Relaxed structures from a DFT study of these cases:
- an O vacancy with added H and F near the interface of amorphous HfO2 on amorphous In2O3
- an O vacancy near the interface of amorphous HfO2 on amorphous In2O3

They can include metastable forms and reference structures, such as a clean host or a free molecule. Learned potentials proposed many of the starting structures, and made any amorphous part.

A periodic cell (FHHf40In52O157, charge +2), relaxed in r2SCAN:
251
Lattice="11 0 0 0 11 0 0 0 26.2338" pbc="T T T"
O 10.879 9.495 0.027
Hf 7.712 8.153 0.234
Hf 5.581 5.484 0.347
O 9.519 7.143 0.266
O 5.845 9.47 0.262
O 10.997 4.578 0.435
O 3.893 6.461 0.532
In 9.834 0.242 0.639
O 1.072 0.827 0.586
In 1.807 5.704 0.605
O 7.734 0.884 0.752
O 2.727 3.687 1.004
O 2.8 9.669 1.138
In 5.736 0.341 1.403
In 0.774 2.909 1.433
In 4.333 8.293 1.44
O 3.786 1.27 1.6
O 6.513 7.188 1.667
O 8.67 9.336 1.681
O 9.919 1.986 1.901
In 10.719 8.323 1.918
In 7.938 2.848 2.056
O 5.577 4.602 2.117
O 1.504 7.243 2.107
In 2.138 0.143 2.476
O 6.105 2.011 2.659
In 4.194 3.055 2.714
O 1.018 4.74 2.922
O 8.237 4.674 3.125
O 0.203 10.178 3.083
O 5.628 10.131 3.217
O 1.381 1.94 3.308
In 7.492 9.138 3.347
O 4.264 7.457 3.406
In 6.464 5.932 3.479
In 10.157 5.326 3.635
In 2.363 6.411 3.807
O 10.011 7.446 3.759
In 10.305 1.396 3.925
O 8.267 1.933 4.086
O 3.506 4.481 4.195
O 7.145 7.555 4.544
O 2.684 10.514 4.509
In 6.347 0.905 4.564
O 4.34 1.953 4.653
In 1.585 3.575 4.684
O 10.437 3.397 4.793
In 4.238 9.003 4.857
In 0.793 9.54 5.039
O 7.9 10.382 4.951
O 2.237 8.006 5.309
In 8.274 3.572 5.44
O 6.393 4.982 5.425
O 1.284 5.552 5.59
O 10.742 0.432 5.707
O 9.221 5.464 5.696
In 8.944 7.492 5.68
In 4.801 3.661 5.823
In 3.211 0.818 6.135
O 6.697 2.362 6.2
O 5.113 10.638 6.158
O 1.847 2.519 6.477
O 10.373 8.848 6.493
O 4.617 7.853 6.628
In 9.02 10.533 6.655
In 10.759 4.86 6.999
In 2.619 6.681 7.017
In 6 6.28 7.149
O 7.563 7.827 7.246
O 4.167 5.128 7.267
O 9.659 3.025 7.446
O 4.231 2.264 7.469
In 0.343 1.526 7.555
O 1.899 10.819 7.618
In 6.03 1.298 7.841
In 5.757 9.27 7.848
O 7.437 10.717 8.052
O 1.551 4.96 8.155
O 10.127 6.431 8.27
O 10.162 0.021 8.419
In 2.949 3.532 8.495
O 7.282 5.098 8.592
In 0.385 9.182 8.58
O 1.761 7.636 8.674
O 4.742 10.88 8.994
In 8.32 7.063 9.076
O 5.794 7.578 9.105
In 8.688 3.398 9.321
O 1.537 2.078 9.401
In 2.694 0.239 9.584
O 6.652 2.311 9.581
In 0.671 5.998 9.723
O 9.588 8.771 9.729
O 10.396 4.324 10.003
In 8.681 10.735 9.988
In 6.013 4.405 10.131
O 4.026 4.034 10.185
O 1.356 9.917 10.487
O 9.362 1.734 10.648
In 5.66 0.711 10.822
O 6.798 9.954 10.765
In 0.373 2.859 11.077
In 5.798 7.964 11.11
O 7.897 7.184 11.158
O 7.784 4.176 11.289
O 3.672 0.806 11.379
O 1.622 4.715 11.507
O 0.415 7.094 11.474
O 5.659 5.827 11.688
In 9.63 8.204 11.839
In 3.614 5.205 11.944
In 1.902 8.546 11.918
O 3.626 7.449 11.995
O 9.081 10.247 12.116
In 8.303 2.527 12.409
O 6.722 1.163 12.524
In 7.624 5.725 12.75
O 1.03 1.591 12.753
O 10.219 3.626 12.86
In 3.145 1.928 13.009
In 0.175 5.477 12.98
O 4.459 3.461 13.106
O 5.873 8.743 13.059
O 0.235 9.003 13.326
In 7.261 10.286 13.301
In 10.608 10.996 13.276
O 9.414 6.736 13.412
F 3.174 9.178 13.824
O 9.285 1.548 14.029
O 3.848 5.736 14.098
O 7.242 3.658 14.183
Hf 4.656 7.623 14.24
O 1.494 4.015 14.252
O 6.375 6.23 14.408
Hf 0.122 2.66 14.62
O 3.727 0.86 14.707
Hf 5.291 4.253 14.794
O 0.691 6.452 14.794
O 8.669 9.261 14.764
O 0.5 0.557 15.144
O 6.961 0.422 15.195
Hf 10.413 8.043 15.191
In 2.273 10.505 15.285
Hf 2.333 5.474 15.543
Hf 7.993 2.3 15.6
O 9.702 3.689 15.666
O 5.737 8.361 15.734
O 1.221 8.818 15.773
O 3.547 3.802 15.946
O 3.301 7.229 16.093
O 5.921 2.669 16.242
O 9.097 6.58 16.206
Hf 5.038 0.79 16.318
H 4.66 9.188 16.305
Hf 7.032 6.947 16.397
O 9.205 0.947 16.635
O 0.917 2.466 16.618
O 5.696 5.374 16.627
O 3.922 9.84 16.592
Hf 8.172 10.195 16.559
O 10.029 9.303 16.969
Hf 9.356 4.832 17.286
O 1.749 5.085 17.411
Hf 2.319 8.413 17.428
Hf 0.113 0.84 17.481
O 8.027 3.315 17.469
O 7.526 8.494 17.577
O 6.355 10.902 17.554
O 3.679 1.273 17.68
Hf 2.574 3.144 17.702
O 1.573 10.431 17.776
Hf 6.247 4.091 18.019
O 0.661 7.446 18.106
O 7.586 5.734 18.217
O 4.404 3.561 18.559
O 10.579 4.51 18.778
O 8.558 10.311 18.853
O 1.476 1.673 18.989
Hf 10.099 8.66 18.956
O 10.055 1.616 19.07
Hf 6.589 9.692 19.133
O 3.061 9.053 19.275
Hf 2.931 0.15 19.395
Hf 1.198 5.833 19.393
O 5.795 7.883 19.394
O 3.123 6.366 19.497
O 2.125 3.914 19.664
O 8.964 7.347 19.862
O 4.955 10.696 19.915
O 6.153 4.507 20.095
Hf 0.216 2.973 20.165
Hf 7.117 6.454 20.25
O 10.615 10.021 20.298
Hf 8.932 0.625 20.454
Hf 4.116 3.677 20.547
Hf 4.011 7.701 20.538
O 7.208 1.819 20.595
O 0.423 7.511 20.588
O 3.7 1.715 20.756
O 7.201 10.257 21.055
O 0.284 4.96 21.182
O 1.982 10.774 21.247
O 8.451 5.176 21.255
O 9.571 2.529 21.366
Hf 5.629 0.788 21.544
O 5.47 6.688 21.529
Hf 7.471 3.52 21.833
Hf 0.891 9.135 21.788
Hf 9.88 6.58 21.868
O 1.094 2.503 21.996
O 3.212 4.753 21.971
O 7.807 7.602 22.022
O 5.386 2.869 22.149
O 2.758 8.062 22.066
O 9.312 0.159 22.387
O 10.018 8.569 22.651
O 4.265 10.959 22.746
Hf 2.474 1.092 22.849
Hf 8.044 9.589 22.912
Hf 1.321 4.476 23.027
O 6.471 4.814 23.178
O 0.657 6.502 23.184
Hf 10.228 1.818 23.311
Hf 6.487 6.827 23.414
O 6.79 0.339 23.517
O 8.202 2.798 23.525
Hf 4.449 4.42 23.622
O 6.157 8.857 23.634
O 0.807 0.619 23.818
O 3.01 2.847 23.817
O 9.226 6.3 23.899
O 1.167 9.059 23.859
O 10.757 3.694 24.01
O 4.567 6.453 23.986
Hf 2.63 7.323 24.047
O 2.502 5.242 24.506
Hf 5.033 10.321 24.55
Hf 10.476 7.897 24.707
O 8.579 9.026 24.816
O 3.137 0.45 24.88
O 3.535 8.93 24.931
O 9.364 1.143 25.035
Hf 7.437 1.798 25.121
In 9.412 4.79 25.368
O 6.899 6.561 25.436
O 5.002 3.892 25.505
O 5.495 1.138 25.595
O 1.272 7.359 25.623
Hf 1.798 10.107 25.602
In 3.562 2.258 25.889
O 7.848 3.618 26.21

A periodic cell (FHHf40In52O157, charge +2), relaxed in r2SCAN:
251
Lattice="11 0 0 0 11 0 0 0 26.2338" pbc="T T T"
O 10.909 9.536 0.029
Hf 5.438 5.596 0.239
Hf 7.713 8.24 0.226
O 5.873 9.553 0.222
O 9.521 7.217 0.286
O 10.952 4.632 0.453
In 9.827 0.268 0.622
O 1.089 0.88 0.554
O 3.8 6.61 0.585
O 7.737 0.927 0.734
In 1.735 5.789 0.778
O 2.711 3.76 0.983
O 2.83 9.738 1.136
In 5.736 0.426 1.362
In 0.77 2.933 1.361
In 4.384 8.408 1.534
O 3.788 1.351 1.569
O 8.684 9.423 1.672
O 6.486 7.419 1.755
O 9.922 2.029 1.859
In 10.687 8.421 1.943
In 7.949 2.91 2.007
O 5.546 4.742 2.029
O 1.476 7.392 2.218
In 2.155 0.209 2.459
O 6.103 2.112 2.62
In 4.197 3.164 2.652
O 1.03 4.862 2.886
O 8.205 4.731 3.118
O 5.598 10.184 3.141
O 0.206 10.265 3.094
O 1.378 2.013 3.267
In 7.435 9.136 3.293
In 6.426 6.008 3.452
O 4.249 7.542 3.496
In 10.137 5.39 3.588
O 9.92 7.495 3.734
In 10.307 1.453 3.878
In 2.364 6.526 3.887
O 8.273 1.99 4.045
O 3.511 4.578 4.16
In 6.337 0.961 4.499
O 2.697 10.551 4.472
O 4.301 2.047 4.576
In 1.598 3.651 4.626
O 7.079 7.615 4.591
O 10.447 3.48 4.733
O 7.901 10.424 4.858
In 4.277 9.077 4.953
In 0.82 9.629 5.051
In 8.254 3.642 5.378
O 6.383 5.046 5.396
O 2.243 8.093 5.456
O 1.313 5.611 5.6
O 10.729 0.492 5.665
O 9.219 5.515 5.697
In 8.904 7.54 5.66
In 4.798 3.717 5.773
In 3.202 0.901 6.054
O 6.678 2.427 6.139
O 5.129 10.775 6.075
O 1.821 2.603 6.445
O 10.366 8.886 6.466
In 9 10.592 6.569
O 4.651 7.956 6.729
In 10.78 4.875 6.949
In 6.008 6.302 7.146
In 2.66 6.746 7.106
O 4.166 5.168 7.238
O 7.593 7.823 7.315
O 4.216 2.304 7.413
O 9.671 3.035 7.386
In 0.323 1.55 7.502
O 1.871 10.857 7.507
In 5.991 1.27 7.719
O 7.445 10.748 7.96
In 5.863 9.226 8.068
O 1.576 5.054 8.152
O 10.224 6.473 8.249
O 10.135 0.024 8.364
In 2.932 3.566 8.427
In 0.312 9.176 8.498
O 7.333 5.037 8.554
O 1.839 7.702 8.897
O 4.685 10.876 8.885
In 8.39 6.965 9.074
O 5.719 7.371 9.104
O 1.51 2.119 9.34
In 8.659 3.282 9.261
In 2.669 0.313 9.461
O 6.639 2.232 9.502
O 9.618 8.73 9.742
In 0.607 5.885 9.773
O 10.357 4.236 9.935
In 8.675 10.664 9.946
O 4.035 3.99 10.122
In 6.032 4.344 10.073
O 6.715 9.771 10.353
O 1.297 10.011 10.371
O 9.361 1.644 10.626
In 5.666 0.58 10.721
In 0.334 2.804 11.063
O 7.955 7.079 11.135
In 5.887 7.808 11.087
In 2.153 8.324 11.067
O 7.787 4.052 11.242
O 3.679 0.765 11.268
O 1.601 4.667 11.474
O 0.48 7.096 11.479
O 5.706 5.689 11.7
O 3.721 7.333 11.826
In 3.631 5.08 11.901
In 9.657 8.15 11.879
O 8.958 10.175 12.104
O 6.721 0.979 12.427
In 8.266 2.412 12.379
O 1.029 1.533 12.706
O 10.215 3.567 12.829
In 7.647 5.58 12.752
In 3.164 1.842 12.921
In 0.199 5.435 13.012
O 5.834 8.728 12.961
O 4.449 3.394 13.08
In 10.575 10.958 13.218
O 9.412 6.589 13.369
In 7.235 10.193 13.43
O 10.952 8.961 13.468
F 3.122 9.054 13.659
O 9.261 1.482 14.005
O 3.796 5.691 14.012
O 7.23 3.61 14.14
Hf 4.562 7.574 14.109
O 1.463 4.007 14.243
O 6.335 6.251 14.359
O 3.749 0.812 14.611
Hf 0.116 2.615 14.597
Hf 5.27 4.21 14.778
O 0.656 6.415 14.857
O 8.444 9.035 14.894
O 0.533 0.533 15.106
In 2.286 10.409 15.064
O 6.95 0.384 15.21
Hf 10.403 8.018 15.216
Hf 2.326 5.47 15.537
Hf 7.97 2.251 15.604
O 9.681 3.625 15.649
O 5.683 8.405 15.611
O 1.201 8.842 15.798
O 3.545 3.795 15.917
O 3.324 7.23 15.984
O 5.899 2.636 16.204
O 9.076 6.493 16.181
H 5.046 8.913 16.189
Hf 4.955 0.694 16.318
Hf 7.079 6.937 16.321
O 3.813 9.886 16.523
O 9.219 0.895 16.611
O 0.927 2.466 16.592
O 5.734 5.364 16.573
Hf 8.148 10.149 16.614
O 9.964 9.181 16.988
Hf 9.35 4.779 17.278
O 1.809 5.096 17.421
Hf 2.411 8.492 17.379
Hf 0.134 0.839 17.468
O 8.014 3.266 17.468
O 7.331 8.467 17.55
O 6.329 10.896 17.559
O 3.649 1.274 17.687
Hf 2.577 3.132 17.697
Hf 6.245 4.083 17.99
O 1.427 10.345 17.982
O 0.77 7.458 18.13
O 7.595 5.719 18.187
O 4.407 3.567 18.536
O 10.608 4.507 18.754
O 8.55 10.255 18.847
O 10.06 1.601 19.045
O 1.478 1.683 18.972
Hf 10.228 8.666 18.994
Hf 6.559 9.698 19.16
O 3.167 9.011 19.271
Hf 2.92 0.133 19.409
Hf 1.246 5.844 19.383
O 5.809 7.895 19.508
O 3.191 6.276 19.601
O 2.13 3.901 19.656
O 9.029 7.338 19.813
O 4.959 10.754 19.906
Hf 0.223 2.979 20.145
O 6.169 4.524 20.066
Hf 7.151 6.459 20.231
Hf 8.944 0.608 20.441
O 10.581 10.039 20.387
Hf 4.115 3.711 20.523
O 7.221 1.829 20.581
O 0.471 7.553 20.617
Hf 4.03 7.658 20.618
O 3.68 1.741 20.772
O 7.199 10.278 21.056
O 0.302 4.99 21.165
O 2.006 10.755 21.242
O 9.584 2.532 21.338
O 8.464 5.194 21.264
Hf 5.634 0.821 21.532
O 5.508 6.638 21.604
Hf 7.489 3.524 21.814
Hf 0.904 9.154 21.85
Hf 9.894 6.608 21.865
O 1.095 2.518 21.987
O 3.222 4.765 21.963
O 7.838 7.633 21.98
O 5.4 2.902 22.122
O 2.772 8.033 22.142
O 9.293 0.188 22.39
O 10.03 8.586 22.684
O 4.28 10.963 22.726
Hf 2.504 1.116 22.823
Hf 8.05 9.607 22.904
Hf 1.327 4.502 23.017
O 6.521 4.791 23.225
O 0.579 6.486 23.238
Hf 10.25 1.823 23.284
Hf 6.613 6.797 23.442
O 6.795 0.341 23.505
O 8.234 2.792 23.491
Hf 4.471 4.444 23.593
O 6.192 8.835 23.648
O 0.826 0.588 23.758
O 3.023 2.866 23.8
O 9.108 6.338 23.894
O 1.185 9.032 23.911
O 10.771 3.699 24.011
O 4.676 6.432 24.149
Hf 2.668 7.328 24.135
O 2.543 5.264 24.449
Hf 5.061 10.335 24.537
Hf 10.478 7.913 24.738
O 8.601 9.083 24.822
O 3.152 0.479 24.854
O 3.558 8.962 24.948
O 9.39 1.153 25.015
Hf 7.458 1.811 25.092
In 9.407 4.795 25.324
O 4.973 3.925 25.501
O 6.921 6.6 25.52
O 5.501 1.188 25.553
Hf 1.824 10.149 25.6
O 1.262 7.33 25.66
In 3.554 2.299 25.861
O 7.885 3.604 26.163

A periodic cell (FHHf40In52O157), relaxed in r2SCAN:
251
Lattice="11 0 0 0 11 0 0 0 26.2338" pbc="T T T"
O 10.896 9.493 0.014
Hf 7.73 8.142 0.211
O 5.847 9.475 0.248
Hf 5.563 5.502 0.321
O 9.532 7.159 0.27
O 10.995 4.576 0.401
O 3.88 6.474 0.532
In 9.846 0.237 0.619
O 1.076 0.838 0.562
In 1.8 5.711 0.598
O 7.741 0.87 0.732
O 2.725 3.691 0.991
O 2.803 9.68 1.111
In 5.738 0.354 1.379
In 0.769 2.917 1.411
In 4.336 8.308 1.429
O 3.787 1.281 1.585
O 6.499 7.205 1.645
O 8.671 9.35 1.664
O 9.911 1.991 1.872
In 10.717 8.344 1.913
In 7.936 2.87 2.035
O 5.57 4.626 2.098
O 1.501 7.269 2.092
In 2.129 0.156 2.443
O 6.101 2.034 2.621
In 4.183 3.083 2.69
O 1.011 4.774 2.887
O 8.243 4.72 3.049
O 0.2 10.201 3.084
O 5.633 10.163 3.2
O 1.379 1.963 3.283
In 7.493 9.169 3.33
O 4.254 7.501 3.401
In 6.486 5.944 3.454
In 10.147 5.349 3.618
O 9.981 7.464 3.732
In 2.354 6.453 3.797
In 10.291 1.414 3.893
O 8.25 1.973 4.068
O 3.489 4.521 4.173
In 6.34 0.944 4.545
O 7.131 7.581 4.515
O 2.695 10.559 4.475
O 4.35 2.007 4.628
O 10.412 3.418 4.721
In 1.554 3.622 4.661
In 4.24 9.045 4.854
O 7.891 10.416 4.94
In 0.812 9.62 5.069
O 2.238 8.054 5.291
O 6.411 5.008 5.412
In 8.306 3.575 5.483
O 1.243 5.599 5.566
O 10.7 0.477 5.687
O 9.229 5.495 5.684
In 8.933 7.524 5.658
In 4.791 3.717 5.805
In 3.204 0.882 6.1
O 5.113 10.69 6.132
O 6.693 2.383 6.191
O 1.828 2.567 6.427
O 10.353 8.89 6.468
O 4.617 7.908 6.643
In 8.981 10.561 6.663
In 2.61 6.721 6.995
In 10.736 4.964 7.057
In 6.012 6.326 7.142
O 4.167 5.192 7.227
O 7.565 7.885 7.205
O 9.618 3.107 7.402
In 0.324 1.583 7.519
O 4.211 2.335 7.45
O 1.887 10.887 7.514
In 6.002 1.348 7.834
In 5.739 9.312 7.864
O 1.557 5.02 8.141
O 7.409 10.76 8.098
O 10.065 6.496 8.347
O 10.124 0.086 8.387
In 2.955 3.596 8.53
O 7.26 5.158 8.603
O 1.686 7.677 8.576
In 0.302 9.201 8.557
O 4.72 10.919 8.959
In 8.224 7.164 9.132
O 5.928 7.642 9.139
O 1.5 2.143 9.331
In 8.668 3.491 9.317
In 2.656 0.298 9.511
O 6.604 2.405 9.556
In 0.708 6.055 9.748
O 9.502 8.852 9.726
O 10.447 4.33 9.934
In 8.652 10.811 10.016
O 4.005 4.237 10.173
In 6 4.503 10.187
O 1.297 9.972 10.313
O 9.293 1.814 10.605
In 5.609 0.846 10.795
O 6.644 10.012 10.899
In 0.357 2.878 11.076
O 3.632 1.143 11.19
In 5.622 8.017 11.188
O 7.796 4.284 11.288
O 7.838 7.303 11.252
O 3.51 7.496 11.298
O 1.629 4.798 11.522
O 0.408 7.182 11.457
O 5.673 5.91 11.771
In 1.913 8.682 11.837
In 9.613 8.248 11.856
In 3.605 5.428 11.979
O 8.992 10.296 12.099
In 8.294 2.617 12.406
O 6.681 1.284 12.493
O 1.054 1.754 12.738
O 10.203 3.691 12.849
In 7.602 5.816 12.821
H 2.339 10.372 12.752
In 3.119 2.132 12.934
In 0.2 5.524 12.987
O 4.449 3.655 13.091
O 5.624 8.817 13.224
In 7.085 10.322 13.171
O 0.12 8.946 13.34
O 9.438 6.734 13.447
In 10.216 10.793 13.695
F 2.983 8.287 13.816
O 9.247 1.604 14.005
O 7.246 3.677 14.191
O 3.976 5.933 14.212
O 1.519 4.072 14.272
Hf 0.177 2.646 14.536
O 3.719 0.996 14.56
O 6.481 6.267 14.596
In 2.318 10.356 14.592
O 8.773 9.363 14.664
Hf 5.329 4.307 14.809
O 0.757 6.465 14.817
Hf 4.769 7.86 14.818
O 6.902 0.348 15.134
O 0.56 0.548 15.11
Hf 10.475 8.002 15.17
Hf 7.953 2.23 15.593
O 9.71 3.602 15.65
Hf 2.409 5.503 15.554
O 1.226 8.917 15.687
O 3.584 3.831 15.94
O 6.341 8.485 15.927
O 3.915 9.705 15.914
Hf 4.936 0.582 16.158
O 5.917 2.591 16.223
O 9.209 6.475 16.264
O 3.409 7.153 16.385
O 9.155 0.811 16.541
Hf 8.066 10.053 16.51
O 0.936 2.445 16.574
Hf 7.217 6.818 16.556
O 5.758 5.322 16.727
O 10.038 9.311 16.89
Hf 9.43 4.68 17.288
Hf 2.306 8.555 17.325
Hf 0.124 0.775 17.365
O 1.761 5.037 17.404
O 8.064 3.188 17.478
O 6.252 10.707 17.494
O 3.671 1.116 17.605
Hf 2.592 3.099 17.653
O 7.89 8.335 17.841
O 1.489 10.397 17.926
Hf 6.27 3.945 18.017
O 0.709 7.483 18.083
O 7.695 5.569 18.285
O 4.431 3.39 18.557
O 10.64 4.437 18.793
Hf 9.973 8.605 18.832
O 8.501 10.389 18.795
O 1.527 1.673 18.942
O 10.111 1.553 19.015
O 3.217 9.033 19.147
Hf 6.594 9.663 19.14
Hf 2.944 0.139 19.369
Hf 1.246 5.824 19.358
O 5.859 7.816 19.355
O 2.16 3.882 19.646
O 3.182 6.247 19.6
O 9.096 7.174 19.915
O 4.979 10.686 19.937
Hf 0.268 2.918 20.127
O 6.145 4.457 20.093
Hf 7.17 6.391 20.228
O 10.503 9.902 20.269
Hf 8.974 0.587 20.412
Hf 4.112 3.654 20.526
Hf 4.049 7.678 20.5
O 7.223 1.784 20.585
O 0.528 7.437 20.611
O 3.691 1.686 20.785
O 7.221 10.224 21.054
O 0.317 4.911 21.178
O 1.95 10.734 21.205
O 9.61 2.47 21.328
O 8.455 5.117 21.297
Hf 5.65 0.76 21.545
O 5.501 6.663 21.513
Hf 0.872 9.089 21.736
Hf 7.467 3.473 21.827
Hf 9.931 6.517 21.832
O 1.116 2.458 21.989
O 3.224 4.706 21.986
O 7.825 7.578 21.993
O 2.807 8.057 22.041
O 5.395 2.833 22.157
O 9.343 0.115 22.372
O 10.035 8.511 22.64
O 4.275 10.912 22.731
Hf 2.497 1.052 22.817
Hf 8.075 9.547 22.879
Hf 1.345 4.437 23.015
O 6.481 4.775 23.192
O 0.679 6.456 23.193
Hf 10.256 1.771 23.276
Hf 6.511 6.795 23.383
O 6.804 0.311 23.504
O 8.236 2.765 23.505
Hf 4.463 4.387 23.617
O 6.186 8.824 23.637
O 0.836 0.58 23.813
O 3.015 2.809 23.816
O 1.177 9.024 23.823
O 9.236 6.271 23.896
O 10.777 3.644 23.994
O 4.59 6.424 23.985
Hf 2.646 7.298 24.009
O 2.52 5.219 24.501
Hf 5.05 10.293 24.537
Hf 10.491 7.862 24.689
O 8.604 9.009 24.799
O 3.159 0.423 24.866
O 3.544 8.905 24.91
O 9.382 1.108 25.01
Hf 7.455 1.76 25.095
In 9.417 4.727 25.311
O 6.911 6.55 25.424
O 4.994 3.884 25.516
O 5.503 1.128 25.57
O 1.293 7.357 25.605
Hf 1.804 10.083 25.556
In 3.554 2.241 25.875
O 7.862 3.581 26.176

A periodic cell (FHHf40In52O157, charge +2), relaxed in HSE06:
251
Lattice="11 0 0 0 11 0 0 0 26.2338" pbc="T T T"
O 10.877 9.504 0.037
Hf 5.559 5.523 0.347
O 9.516 7.173 0.302
Hf 7.713 8.143 0.255
O 5.808 9.472 0.288
O 10.992 4.549 0.415
O 3.861 6.475 0.522
In 9.831 0.243 0.647
O 1.056 0.848 0.584
In 1.784 5.682 0.607
O 7.737 0.869 0.748
O 2.714 3.681 1.001
O 2.758 9.698 1.133
In 5.732 0.357 1.404
In 0.763 2.903 1.431
In 4.266 8.313 1.394
O 3.784 1.288 1.607
O 6.504 7.151 1.64
O 8.654 9.342 1.701
O 9.916 1.969 1.922
In 10.722 8.325 1.922
In 7.949 2.842 2.038
O 5.567 4.632 2.117
O 1.486 7.213 2.099
In 2.12 0.162 2.474
O 6.113 2.035 2.639
In 4.206 3.081 2.697
O 0.987 4.722 2.912
O 8.244 4.661 3.145
O 0.225 10.15 3.079
O 5.649 10.201 3.24
O 1.354 1.945 3.311
O 4.223 7.547 3.367
In 7.494 9.214 3.368
In 6.497 5.956 3.451
In 10.163 5.34 3.637
In 2.363 6.439 3.796
O 10.039 7.434 3.761
In 10.296 1.452 3.959
O 8.263 1.969 4.08
O 3.486 4.515 4.164
O 7.194 7.581 4.491
O 2.676 10.546 4.515
In 6.338 0.954 4.559
O 4.341 2.016 4.639
In 1.591 3.59 4.661
O 10.438 3.43 4.84
In 4.219 9.05 4.838
In 0.791 9.558 5.03
O 7.895 10.439 4.964
O 2.225 8.023 5.301
In 8.216 3.644 5.359
O 6.361 5.047 5.405
O 1.289 5.561 5.571
O 10.739 0.443 5.701
O 9.206 5.476 5.691
In 8.951 7.5 5.663
In 4.782 3.723 5.802
In 3.218 0.863 6.118
O 5.103 10.704 6.141
O 6.687 2.429 6.175
O 1.84 2.522 6.445
O 10.362 8.867 6.472
O 4.637 7.924 6.582
In 9.029 10.55 6.652
In 10.759 4.822 6.948
In 2.592 6.697 6.992
O 4.147 5.192 7.233
In 5.972 6.34 7.153
O 7.572 7.825 7.241
O 4.237 2.33 7.443
O 9.713 3.02 7.511
In 0.356 1.535 7.555
O 1.913 10.855 7.617
In 6.037 1.357 7.812
In 5.749 9.335 7.821
O 7.438 10.766 8.014
O 1.53 4.94 8.14
O 10.142 6.385 8.228
O 10.177 0.021 8.412
In 2.946 3.551 8.491
O 7.269 5.14 8.601
O 1.728 7.624 8.637
In 0.409 9.208 8.572
In 8.38 7.051 9.021
O 4.755 10.947 8.958
O 5.695 7.647 9.06
In 8.694 3.408 9.335
O 1.543 2.096 9.403
In 2.713 0.266 9.567
O 6.66 2.349 9.558
In 0.65 5.981 9.694
O 9.616 8.773 9.708
In 8.702 10.741 9.974
O 4.039 4.088 10.144
In 6.019 4.441 10.127
O 10.352 4.357 10.081
O 1.419 9.899 10.448
O 9.35 1.741 10.655
O 6.817 9.977 10.67
In 5.69 0.729 10.788
In 5.903 8.002 11.036
In 0.362 2.864 11.078
O 7.923 7.172 11.085
O 3.707 0.841 11.33
O 7.738 4.177 11.329
O 0.396 7.078 11.443
O 1.613 4.698 11.5
O 5.634 5.896 11.653
In 9.629 8.202 11.811
In 3.602 5.173 11.927
In 1.855 8.535 11.9
O 3.508 7.381 12.125
O 9.062 10.227 12.111
In 8.291 2.529 12.426
O 6.745 1.127 12.495
O 1.028 1.582 12.737
In 7.592 5.76 12.724
O 10.213 3.617 12.87
In 3.151 1.918 12.964
In 0.16 5.47 12.957
O 5.865 8.728 12.98
O 4.46 3.45 13.057
O 0.216 9.013 13.293
In 7.246 10.271 13.321
In 10.574 10.995 13.289
O 9.392 6.73 13.364
F 3.177 9.267 13.713
O 9.272 1.534 14.03
O 3.851 5.662 14.083
Hf 4.554 7.57 14.092
O 7.222 3.609 14.208
O 1.465 4.034 14.251
O 6.351 6.252 14.379
Hf 0.113 2.659 14.61
O 3.728 0.918 14.671
Hf 5.274 4.194 14.794
O 0.674 6.454 14.773
O 8.659 9.247 14.753
O 0.509 0.57 15.135
O 6.95 0.374 15.203
Hf 10.399 8.031 15.172
In 2.284 10.527 15.186
Hf 2.325 5.468 15.521
Hf 7.966 2.256 15.618
O 5.708 8.386 15.611
O 9.682 3.643 15.679
O 1.181 8.881 15.746
O 3.539 3.796 15.936
O 3.29 7.267 15.942
O 9.057 6.516 16.161
H 5.089 8.915 16.175
Hf 4.978 0.698 16.333
O 5.903 2.628 16.253
Hf 7.043 6.901 16.36
O 3.836 9.899 16.521
O 9.22 0.897 16.637
O 0.931 2.491 16.606
O 5.708 5.344 16.592
Hf 8.178 10.156 16.574
O 9.947 9.114 16.969
Hf 9.343 4.796 17.285
Hf 2.38 8.507 17.341
O 1.806 5.11 17.412
Hf 0.127 0.885 17.489
O 8.02 3.281 17.481
O 7.357 8.484 17.507
O 6.363 10.907 17.564
O 3.656 1.277 17.703
Hf 2.584 3.147 17.702
O 1.443 10.392 17.906
Hf 6.24 4.066 18.002
O 0.765 7.469 18.116
O 7.577 5.719 18.184
O 4.406 3.562 18.561
O 10.605 4.516 18.751
O 8.574 10.249 18.84
O 1.478 1.694 18.985
Hf 10.193 8.645 18.986
O 10.057 1.614 19.073
Hf 6.586 9.691 19.139
O 3.136 9.036 19.22
Hf 2.924 0.144 19.401
Hf 1.242 5.846 19.371
O 5.817 7.889 19.446
O 3.169 6.311 19.588
O 2.131 3.914 19.659
O 8.981 7.349 19.823
O 4.964 10.706 19.926
O 6.172 4.499 20.079
Hf 0.221 2.986 20.163
Hf 7.136 6.447 20.246
O 10.591 10.027 20.363
Hf 8.953 0.592 20.459
Hf 4.121 3.69 20.544
O 7.227 1.81 20.618
O 0.427 7.533 20.588
Hf 4.022 7.708 20.558
O 3.701 1.718 20.766
O 7.217 10.259 21.054
O 0.291 4.964 21.165
O 1.997 10.756 21.244
O 8.463 5.172 21.257
O 9.594 2.498 21.369
Hf 5.641 0.793 21.541
O 5.481 6.669 21.531
Hf 7.473 3.518 21.839
Hf 0.889 9.139 21.825
Hf 9.895 6.577 21.874
O 1.11 2.505 21.989
O 3.217 4.731 21.983
O 7.822 7.583 22.026
O 5.396 2.875 22.137
O 2.761 8.081 22.081
O 9.301 0.151 22.405
O 10.017 8.551 22.676
Hf 2.499 1.106 22.832
O 4.279 10.973 22.754
Hf 8.043 9.58 22.92
Hf 1.333 4.477 23.008
O 6.473 4.812 23.184
O 0.684 6.502 23.151
Hf 10.242 1.799 23.305
Hf 6.469 6.829 23.407
O 6.795 0.328 23.533
O 8.216 2.791 23.527
Hf 4.45 4.418 23.631
O 6.147 8.86 23.621
O 0.831 0.596 23.79
O 3.028 2.841 23.825
O 9.275 6.271 23.922
O 1.153 9.041 23.89
O 10.776 3.671 23.992
O 4.56 6.452 23.993
Hf 2.614 7.318 24.06
O 2.505 5.234 24.49
Hf 5.027 10.321 24.556
Hf 10.465 7.887 24.731
O 8.562 9.004 24.822
O 3.146 0.467 24.882
O 3.512 8.943 24.945
O 9.383 1.133 25.038
Hf 7.453 1.772 25.116
In 9.43 4.721 25.328
O 6.889 6.571 25.425
O 5.003 3.905 25.518
O 5.502 1.135 25.602
O 1.244 7.306 25.619
Hf 1.78 10.148 25.588
In 3.577 2.268 25.893
O 7.887 3.583 26.207
